Relaxed structures: I4/mmm ZrAl3(101) on Fm-3m Cu(100)

2 cells of ZrAl3(101) on 11 of Cu(100), with [010] along [01-2]; the film is strained by +2.0% and −2.5% in the plane and +0.2% along its normal. The learned potential PET-MAD placed the film on the substrate, for up to three pairs of terminations. DFT then relaxed up to 6 Å on each side of the interface, with the rest of the substrate held and the rest of the film rigid, and the same atoms of each slab alone.

The interface (36 Al, 77 Cu and 12 Zr atoms), relaxed in r2SCAN+rVV10:
125
Lattice="2.5239 7.5718 0 -7.5718 5.0479 0 0 0 36" pbc="T T F"
Cu -2.524 2.523 6.573
Cu 0 2.523 6.573
Cu -5.048 5.047 6.573
Cu -2.524 5.047 6.573
Cu 0 5.047 6.573
Cu -5.048 7.571 6.573
Cu -2.524 7.57 6.573
Cu 0 7.57 6.573
Cu 2.524 7.571 6.573
Cu -5.048 10.095 6.573
Cu -2.524 10.095 6.573
Cu -1.263 1.261 8.291
Cu -3.787 3.784 8.291
Cu -1.263 3.784 8.291
Cu 1.261 3.784 8.291
Cu -6.311 6.308 8.291
Cu -3.787 6.308 8.291
Cu -1.263 6.308 8.291
Cu 1.261 6.308 8.291
Cu -3.787 8.832 8.291
Cu -1.263 8.832 8.291
Cu -3.787 11.356 8.291
Cu 0.001 0.001 10.069
Cu -2.523 2.525 10.069
Cu 0.001 2.525 10.069
Cu -5.047 5.049 10.069
Cu -2.523 5.049 10.069
Cu 0.001 5.049 10.069
Cu -5.047 7.573 10.069
Cu -2.523 7.573 10.069
Cu 0.001 7.573 10.069
Cu -5.047 10.097 10.069
Cu -2.523 10.097 10.069
Cu -1.262 1.262 11.823
Cu -3.786 3.786 11.823
Cu -1.262 3.786 11.823
Cu 1.262 3.786 11.823
Cu -6.31 6.31 11.823
Cu -3.786 6.31 11.823
Cu -1.262 6.31 11.823
Cu 1.262 6.31 11.823
Cu -3.786 8.834 11.823
Cu -1.262 8.834 11.823
Cu -3.786 11.358 11.823
Cu 0.048 2.545 13.605
Cu -2.537 2.569 13.561
Cu -5.043 5.031 13.636
Cu -0.006 5.043 13.556
Cu -2.531 5.082 13.598
Cu -2.559 7.588 13.639
Cu -0.03 7.575 13.596
Cu -5.041 10.046 13.603
Cu -2.548 10.074 13.588
Cu -4.992 7.581 13.664
Cu -5.033 12.576 13.68
Cu -1.317 1.368 15.22
Cu -3.74 3.756 15.348
Cu 1.149 6.195 15.342
Cu -1.368 8.874 15.349
Cu -1.212 3.912 15.366
Cu -6.198 6.328 15.371
Cu -1.295 6.333 15.384
Cu -6.226 8.874 15.413
Cu -3.794 11.097 15.397
Cu -3.739 6.299 15.479
Cu -3.872 8.722 16.023
Cu 2.4 7.554 16.712
Cu 0.077 2.552 16.945
Cu -5.09 4.779 17.006
Cu 0.007 7.758 16.991
Cu -2.351 2.624 17.099
Cu -2.63 5.013 17.335
Cu -0.12 5.231 17.406
Cu -2.23 7.434 17.401
Cu -2.12 9.913 17.452
Cu -4.468 6.901 17.913
Al -5.709 8.975 18.058
Cu -4.179 10.86 18.096
Al -6.631 5.913 18.543
Al 1.156 6.901 18.871
Al -0.932 3.424 18.981
Al -0.454 9.283 19.332
Al -1.603 6.049 19.42
Zr -4.249 4.651 19.727
Zr -3.174 8.624 19.785
Al -5.535 7.337 20.393
Al -4.264 11.179 20.494
Zr 0.813 4.877 20.819
Zr -0.492 1.14 20.922
Al -1.878 3.836 21.42
Al -0.607 7.574 21.402
Al -3.203 6.469 21.755
Al -1.892 10.209 21.777
Al -5.714 5.3 22.278
Al -4.478 9.081 22.288
Al 0.498 2.903 22.797
Al 1.738 6.66 22.799
Al -2.096 1.751 23.304
Al -0.831 5.539 23.293
Zr -3.487 4.45 23.8
Zr -2.232 8.221 23.806
Al -4.692 7.027 24.259
Al -3.43 10.813 24.259
Zr -7.161 5.835 24.697
Zr -5.899 9.62 24.697
Al -1.037 3.484 25.21
Al 0.225 7.269 25.21
Al -2.344 6.144 25.778
Al -1.082 9.93 25.778
Al -4.874 4.973 26.253
Al -3.612 8.759 26.253
Al -6.143 7.584 26.638
Al -4.881 11.37 26.638
Al -1.217 1.415 27.028
Al 0.044 5.201 27.028
Zr -2.62 4.095 27.765
Zr -1.358 7.881 27.765
Al -3.872 6.735 28.322
Al -2.609 10.521 28.322
Zr -6.371 5.557 28.558
Zr -5.109 9.342 28.558
Al -0.019 3.103 28.919
Al 1.243 6.889 28.919
Al -2.068 1.718 29.528
Al -0.806 5.504 29.528

The strained slab of I4/mmm ZrAl3(101) alone (36 Al and 12 Zr atoms), relaxed in r2SCAN+rVV10:
48
Lattice="2.5239 7.5718 0 -7.5718 5.0479 0 0 0 25.6" pbc="T T F"
Al -6.427 6.159 7.228
Al -5.578 8.783 7.21
Al -0.603 3.29 7.783
Al 0.378 7.262 7.905
Al -2.962 2.166 8.313
Al -1.694 5.784 8.336
Zr -4.333 4.779 8.702
Zr -3.042 8.528 8.682
Al -4.351 11.165 8.822
Al -5.493 7.342 9.454
Zr -0.468 1.125 9.721
Zr 0.8 4.936 9.709
Al -1.844 3.814 10.25
Al -0.624 7.616 10.322
Al -1.926 10.265 10.63
Al -3.179 6.46 10.677
Al -5.76 5.24 11.133
Al -4.458 9.162 11.122
Al 1.765 6.681 11.643
Al 0.496 2.905 11.66
Al -2.079 1.777 12.156
Al -0.818 5.529 12.163
Zr -3.501 4.454 12.674
Zr -2.231 8.255 12.666
Al -4.692 7.041 13.128
Al -3.43 10.827 13.128
Zr -7.162 5.849 13.567
Zr -5.9 9.635 13.567
Al -1.038 3.498 14.08
Al 0.224 7.284 14.08
Al -2.345 6.158 14.648
Al -1.083 9.944 14.648
Al -4.875 4.987 15.123
Al -3.613 8.773 15.123
Al -6.144 7.598 15.508
Al -4.882 11.384 15.508
Al -1.218 1.429 15.898
Al 0.044 5.215 15.898
Zr -2.621 4.109 16.634
Zr -1.359 7.895 16.634
Al -3.872 6.75 17.191
Al -2.61 10.535 17.191
Zr -6.371 5.571 17.427
Zr -5.11 9.357 17.427
Al -0.02 3.118 17.789
Al 1.242 6.903 17.789
Al -2.069 1.732 18.398
Al -0.807 5.518 18.398

The interface (36 Al, 77 Cu and 12 Zr atoms), relaxed in r2SCAN+rVV10:
125
Lattice="2.5239 7.5718 0 -7.5718 5.0479 0 0 0 38.4" pbc="T T F"
Cu -2.524 2.523 7.676
Cu 0 2.523 7.676
Cu -5.048 5.047 7.676
Cu -2.524 5.047 7.676
Cu 0 5.047 7.676
Cu -5.048 7.571 7.676
Cu -2.524 7.57 7.676
Cu 0 7.57 7.676
Cu 2.524 7.571 7.676
Cu -5.048 10.095 7.676
Cu -2.524 10.095 7.676
Cu -1.263 1.261 9.394
Cu -3.787 3.784 9.394
Cu -1.263 3.784 9.394
Cu 1.261 3.784 9.394
Cu -6.311 6.308 9.394
Cu -3.787 6.308 9.394
Cu -1.263 6.308 9.394
Cu 1.261 6.308 9.394
Cu -3.787 8.832 9.394
Cu -1.263 8.832 9.394
Cu -3.787 11.356 9.394
Cu 0.001 0.001 11.172
Cu -2.523 2.525 11.172
Cu 0.001 2.525 11.172
Cu -5.047 5.049 11.172
Cu -2.523 5.049 11.172
Cu 0.001 5.049 11.172
Cu -5.047 7.573 11.172
Cu -2.523 7.573 11.172
Cu 0.001 7.573 11.172
Cu -5.047 10.097 11.172
Cu -2.523 10.097 11.172
Cu -1.262 1.262 12.925
Cu -3.786 3.786 12.925
Cu -1.262 3.786 12.925
Cu 1.262 3.786 12.925
Cu -6.31 6.31 12.925
Cu -3.786 6.31 12.925
Cu -1.262 6.31 12.925
Cu 1.262 6.31 12.925
Cu -3.786 8.834 12.925
Cu -1.262 8.834 12.925
Cu -3.786 11.358 12.925
Cu -0.005 2.525 14.687
Cu -2.524 2.553 14.709
Cu -5.013 5.024 14.722
Cu -2.536 5.036 14.735
Cu -0.051 5.061 14.687
Cu -2.523 7.546 14.73
Cu -5.011 7.554 14.745
Cu -0.029 7.591 14.683
Cu -5.037 10.102 14.727
Cu -2.509 10.1 14.686
Cu -5.044 12.604 14.702
Cu -1.248 1.301 16.431
Cu 1.188 3.81 16.367
Cu -6.295 6.252 16.424
Cu 1.153 6.347 16.411
Cu -1.31 6.272 16.541
Cu -3.678 8.875 16.49
Cu -1.244 8.856 16.472
Cu -3.743 11.328 16.508
Cu -3.76 3.741 16.583
Cu -1.278 3.803 16.579
Cu -3.739 6.225 16.602
Cu -5.041 7.69 18.003
Cu -5.242 10.125 18.044
Cu 0.182 2.488 18.229
Cu 2.398 7.55 18.176
Cu -0.071 7.618 18.173
Cu -5.143 4.976 18.338
Cu -2.248 2.42 18.403
Cu -2.442 7.56 18.391
Cu -0.123 5.061 18.466
Cu -2.618 4.847 18.613
Cu -2.104 10.008 18.561
Al -4.131 6.587 19.786
Al -3.885 10.946 19.774
Al -5.676 9.026 20.148
Al -6.726 5.921 20.197
Zr 0.85 6.867 20.511
Zr -0.741 3.255 20.604
Al -0.594 9.435 20.737
Al -1.797 5.861 20.82
Zr -4.294 4.456 21.42
Zr -3.065 8.444 21.464
Al -5.687 7.293 22.169
Al -4.465 11.072 22.238
Al -0.775 1.126 22.472
Al 0.5 4.884 22.5
Al -0.789 7.514 22.866
Al -2.074 3.733 22.959
Al -3.333 6.336 23.403
Al -2.083 10.12 23.449
Al -5.918 5.226 23.977
Al -4.661 8.987 23.99
Zr 1.454 6.678 24.447
Zr 0.195 2.875 24.469
Al -2.265 1.67 24.934
Al -1.002 5.463 24.924
Zr -3.455 4.257 25.387
Zr -2.193 8.043 25.387
Al -4.87 6.957 25.887
Al -3.608 10.742 25.887
Al 0.133 0.77 26.36
Al 1.395 4.556 26.36
Al -1.205 3.411 26.914
Al 0.057 7.197 26.914
Al -2.503 6.027 27.415
Al -1.241 9.813 27.415
Al -5.08 4.903 27.824
Al -3.818 8.689 27.824
Zr -6.471 7.576 28.258
Zr -5.21 11.362 28.258
Al -1.373 1.347 28.946
Al -0.111 5.133 28.946
Zr -2.619 3.948 29.375
Zr -1.357 7.734 29.375
Al -4.056 6.652 29.718
Al -2.794 10.438 29.718
Al -6.49 5.456 30.237
Al -5.228 9.242 30.237
Al -0.186 3.046 30.831
Al 1.076 6.832 30.831

The strained slab of I4/mmm ZrAl3(101) alone (36 Al and 12 Zr atoms), relaxed in r2SCAN+rVV10:
48
Lattice="2.5239 7.5718 0 -7.5718 5.0479 0 0 0 25.6" pbc="T T F"
Al -4.812 6.943 7.256
Al -3.549 10.729 7.256
Al -6.913 5.58 7.699
Al -5.651 9.366 7.699
Zr -0.585 3.15 8.122
Zr 0.677 6.936 8.122
Al -1.83 5.761 8.453
Al -0.568 9.547 8.453
Zr -4.339 4.595 9.007
Zr -3.077 8.38 9.007
Al -5.749 7.282 9.687
Al -4.487 11.068 9.687
Al -0.8 1.11 10.047
Al 0.462 4.896 10.047
Al -2.068 3.718 10.469
Al -0.806 7.504 10.469
Al -3.356 6.344 10.973
Al -2.094 10.129 10.973
Al -5.922 5.205 11.51
Al -4.66 8.991 11.51
Zr 0.198 2.873 12.013
Zr 1.46 6.659 12.013
Al -2.269 1.666 12.476
Al -1.007 5.452 12.476
Zr -3.46 4.25 12.942
Zr -2.198 8.036 12.942
Al -4.875 6.95 13.442
Al -3.613 10.736 13.442
Al 0.128 0.764 13.916
Al 1.39 4.55 13.916
Al -1.21 3.404 14.469
Al 0.052 7.19 14.469
Al -2.508 6.021 14.97
Al -1.246 9.807 14.97
Al -5.085 4.897 15.379
Al -3.823 8.683 15.379
Zr -6.477 7.569 15.813
Zr -5.215 11.355 15.813
Al -1.378 1.341 16.501
Al -0.116 5.127 16.501
Zr -2.625 3.942 16.93
Zr -1.363 7.728 16.93
Al -4.061 6.646 17.273
Al -2.799 10.432 17.273
Al -6.495 5.45 17.792
Al -5.233 9.236 17.792
Al -0.191 3.04 18.386
Al 1.071 6.825 18.386

The interface (36 Al, 77 Cu and 12 Zr atoms), relaxed in r2SCAN+rVV10:
125
Lattice="2.5239 7.5718 0 -7.5718 5.0479 0 0 0 38.4" pbc="T T F"
Cu -2.524 2.523 7.62
Cu 0 2.523 7.62
Cu -5.048 5.047 7.62
Cu -2.524 5.047 7.62
Cu 0 5.047 7.62
Cu -5.048 7.571 7.62
Cu -2.524 7.57 7.62
Cu 0 7.57 7.62
Cu 2.524 7.571 7.62
Cu -5.048 10.095 7.62
Cu -2.524 10.095 7.62
Cu -1.263 1.261 9.338
Cu -3.787 3.784 9.338
Cu -1.263 3.784 9.338
Cu 1.261 3.784 9.338
Cu -6.311 6.308 9.338
Cu -3.787 6.308 9.338
Cu -1.263 6.308 9.338
Cu 1.261 6.308 9.338
Cu -3.787 8.832 9.338
Cu -1.263 8.832 9.338
Cu -3.787 11.356 9.338
Cu 0.001 0.001 11.116
Cu -2.523 2.525 11.116
Cu 0.001 2.525 11.116
Cu -5.047 5.049 11.116
Cu -2.523 5.049 11.116
Cu 0.001 5.049 11.116
Cu -5.047 7.573 11.116
Cu -2.523 7.573 11.116
Cu 0.001 7.573 11.116
Cu -5.047 10.097 11.116
Cu -2.523 10.097 11.116
Cu -1.262 1.262 12.869
Cu -3.786 3.786 12.869
Cu -1.262 3.786 12.869
Cu 1.262 3.786 12.869
Cu -6.31 6.31 12.869
Cu -3.786 6.31 12.869
Cu -1.262 6.31 12.869
Cu 1.262 6.31 12.869
Cu -3.786 8.834 12.869
Cu -1.262 8.834 12.869
Cu -3.786 11.358 12.869
Cu -5.058 7.571 14.631
Cu -2.544 7.616 14.646
Cu 0.026 7.604 14.641
Cu -5.016 10.089 14.646
Cu -2.541 2.506 14.658
Cu 0.019 2.48 14.657
Cu -7.54 5.048 14.67
Cu -5.079 5.044 14.666
Cu -2.555 5.043 14.665
Cu 0.011 5.034 14.651
Cu -2.542 10.099 14.665
Cu -1.261 3.698 16.343
Cu -1.26 6.388 16.291
Cu -3.894 3.75 16.425
Cu 1.314 6.304 16.36
Cu -3.875 6.383 16.383
Cu -6.25 8.787 16.387
Cu -1.189 1.239 16.468
Cu -3.791 8.862 16.508
Cu -1.268 8.864 16.482
Cu -6.271 6.256 16.583
Cu -3.808 11.364 16.555
Cu -2.557 5.091 17.811
Cu -0.126 5.028 17.952
Cu 0.105 7.519 18.078
Cu -2.535 2.579 18.224
Cu 0.175 2.623 18.194
Cu -2.489 7.496 18.195
Cu -5.216 10.091 18.241
Cu -2.647 10.028 18.405
Cu -4.918 5.004 18.462
Cu -4.94 7.587 18.486
Cu -7.452 5.001 18.558
Al -0.927 1.791 20.027
Al 0.637 5.906 19.973
Zr -2.035 4.555 20.208
Zr -0.979 8.434 20.277
Al -3.414 7.12 20.501
Al -4.612 3.479 20.581
Zr -4.541 9.747 20.905
Zr -5.91 6.032 20.962
Al 0.326 3.668 21.638
Al 1.587 7.459 21.802
Al -1.041 6.332 22.139
Al -2.367 2.569 22.178
Al -3.63 5.197 22.515
Al -2.398 8.95 22.569
Al -4.96 7.799 22.997
Al -3.651 11.57 22.977
Al 0.083 1.63 23.566
Al 1.344 5.376 23.564
Zr -1.349 4.327 24.069
Zr -0.097 8.106 24.098
Al -3.83 3.128 24.543
Al -2.572 6.907 24.54
Zr -5.034 5.704 24.951
Zr -3.771 9.492 24.957
Al -6.432 8.4 25.501
Al -5.17 12.186 25.501
Al -1.394 2.211 25.968
Al -0.132 5.997 25.968
Al -2.759 4.855 26.486
Al -1.497 8.641 26.486
Al -5.353 3.698 26.997
Al -4.091 7.484 26.997
Al -6.643 6.341 27.467
Al -5.381 10.127 27.467
Zr -0.477 3.996 27.917
Zr 0.785 7.782 27.917
Al -2.931 2.796 28.443
Al -1.669 6.582 28.443
Zr -4.165 5.385 28.921
Zr -2.903 9.171 28.921
Al -5.62 8.081 29.348
Al -4.358 11.867 29.348
Al -0.567 1.923 29.917
Al 0.695 5.709 29.917
Al -1.776 4.537 30.477
Al -0.513 8.322 30.477
Al -4.107 3.247 30.86
Al -2.845 7.032 30.86

The strained slab of I4/mmm ZrAl3(101) alone (36 Al and 12 Zr atoms), relaxed in r2SCAN+rVV10:
48
Lattice="2.5239 7.5718 0 -7.5718 5.0479 0 0 0 24" pbc="T T F"
Al -0.812 1.989 6.502
Al 0.45 5.775 6.502
Zr -2.118 4.597 6.809
Zr -0.856 8.382 6.809
Al -4.649 3.405 7.177
Al -3.387 7.19 7.176
Zr -5.888 6 7.659
Zr -4.626 9.786 7.659
Al 0.293 3.676 8.272
Al 1.555 7.462 8.272
Al -2.326 2.549 8.736
Al -1.064 6.335 8.736
Al -3.635 5.167 9.138
Al -2.373 8.953 9.138
Al -4.953 7.79 9.633
Al -3.691 11.576 9.633
Al 0.057 1.613 10.158
Al 1.319 5.399 10.158
Zr -1.371 4.32 10.697
Zr -0.109 8.106 10.697
Al -3.838 3.117 11.152
Al -2.576 6.903 11.152
Zr -5.046 5.701 11.569
Zr -3.784 9.487 11.569
Al -6.452 8.397 12.117
Al -5.19 12.183 12.117
Al -1.414 2.209 12.584
Al -0.152 5.995 12.584
Al -2.778 4.853 13.102
Al -1.516 8.638 13.102
Al -5.373 3.696 13.613
Al -4.111 7.481 13.613
Al -6.662 6.338 14.083
Al -5.4 10.124 14.083
Zr -0.496 3.994 14.533
Zr 0.766 7.78 14.533
Al -2.951 2.793 15.059
Al -1.689 6.579 15.059
Zr -4.185 5.383 15.537
Zr -2.923 9.169 15.537
Al -5.639 8.079 15.964
Al -4.377 11.865 15.964
Al -0.586 1.92 16.533
Al 0.676 5.706 16.533
Al -1.795 4.534 17.093
Al -0.533 8.32 17.093
Al -4.126 3.244 17.476
Al -2.864 7.03 17.476
